Relaxed crystal structures

ScPtZn (Cmcm), relaxed in r2SCAN+rVV10:
{"group": "Cmcm", "cell": {"a": 4.222, "b": 9.204, "c": 5.222}, "sites": [["Sc", "4c", 0, 0.2901, 0.25], ["Pt", "4c", 0, 0.5988, 0.25], ["Zn", "4a", 0, 0, 0]]}

ScPdSi (Pnma), relaxed in r2SCAN+rVV10:
{"group": "Pnma", "cell": {"a": 6.551, "b": 4.043, "c": 7.421}, "sites": [["Sc", "4c", 0.0107, 0.25, 0.1921], ["Pd", "4c", 0.1676, 0.25, 0.5716], ["Si", "4c", 0.2807, 0.25, 0.8908]]}

Sc3NiSi3 (C2/m), relaxed in PBEsol:
{"group": "C2/m", "cell": {"a": 9.725, "b": 3.944, "c": 12.682, "beta": 110.2}, "sites": [["Sc", "4i", 0.025, 0, 0.3789], ["Sc", "4i", 0.1001, 0, 0.9206], ["Sc", "4i", 0.2426, 0, 0.2264], ["Ni", "4i", 0.2562, 0, 0.5957], ["Si", "4i", 0.3662, 0, 0.4546], ["Si", "4i", 0.3817, 0, 0.9245], ["Si", "4i", 0.4609, 0, 0.7627]]}

ScOsB2 (Pnma), relaxed in r2SCAN+rVV10:
{"group": "Pnma", "cell": {"a": 5.626, "b": 5.172, "c": 6.157}, "sites": [["Sc", "4c", 0.0102, 0.25, 0.1712], ["Os", "4c", 0.1776, 0.25, 0.6797], ["B", "8d", 0.1457, 0.5804, 0.4667]]}

ScPtSi (Pnma), relaxed in r2SCAN+rVV10:
{"group": "Pnma", "cell": {"a": 6.581, "b": 4.13, "c": 7.259}, "sites": [["Sc", "4c", 0.002, 0.25, 0.2011], ["Pt", "4c", 0.2996, 0.25, 0.9159], ["Si", "4c", 0.1918, 0.25, 0.5924]]}

Sc3Rh5B2 (P4/mbm), relaxed in r2SCAN+rVV10:
{"group": "P4/mbm", "cell": {"a": 9.419, "c": 3.082}, "sites": [["Sc", "2a", 0, 0, 0], ["Sc", "4g", 0.1746, 0.6746, 0], ["Rh", "2c", 0, 0.5, 0.5], ["Rh", "8j", 0.0713, 0.2227, 0.5], ["B", "4g", 0.3771, 0.8771, 0]]}

ScNiSn (Pnma), relaxed in r2SCAN+rVV10:
{"group": "Pnma", "cell": {"a": 6.637, "b": 4.332, "c": 7.425}, "sites": [["Sc", "4c", 0.0114, 0.25, 0.2083], ["Ni", "4c", 0.2954, 0.25, 0.9182], ["Sn", "4c", 0.1984, 0.25, 0.5887]]}

ScNi2Sn (Fm-3m), relaxed in r2SCAN+rVV10:
{"group": "Fm-3m", "cell": {"a": 6.188}, "sites": [["Sc", "4a", 0, 0, 0], ["Ni", "8c", 0.25, 0.25, 0.25], ["Sn", "4b", 0.5, 0.5, 0.5]]}

ScRhSi2 (Pnma), relaxed in r2SCAN+rVV10:
{"group": "Pnma", "cell": {"a": 6.294, "b": 4.016, "c": 9.499}, "sites": [["Sc", "4c", 0.2394, 0.25, 0.3181], ["Rh", "4c", 0.0831, 0.25, 0.5991], ["Si", "4c", 0.2319, 0.25, 0.0286], ["Si", "4c", 0.4553, 0.25, 0.658]]}

ScPt2In (Fm-3m), relaxed in r2SCAN+rVV10:
{"group": "Fm-3m", "cell": {"a": 6.521}, "sites": [["Sc", "4a", 0, 0, 0], ["Pt", "8c", 0.25, 0.25, 0.25], ["In", "4b", 0.5, 0.5, 0.5]]}
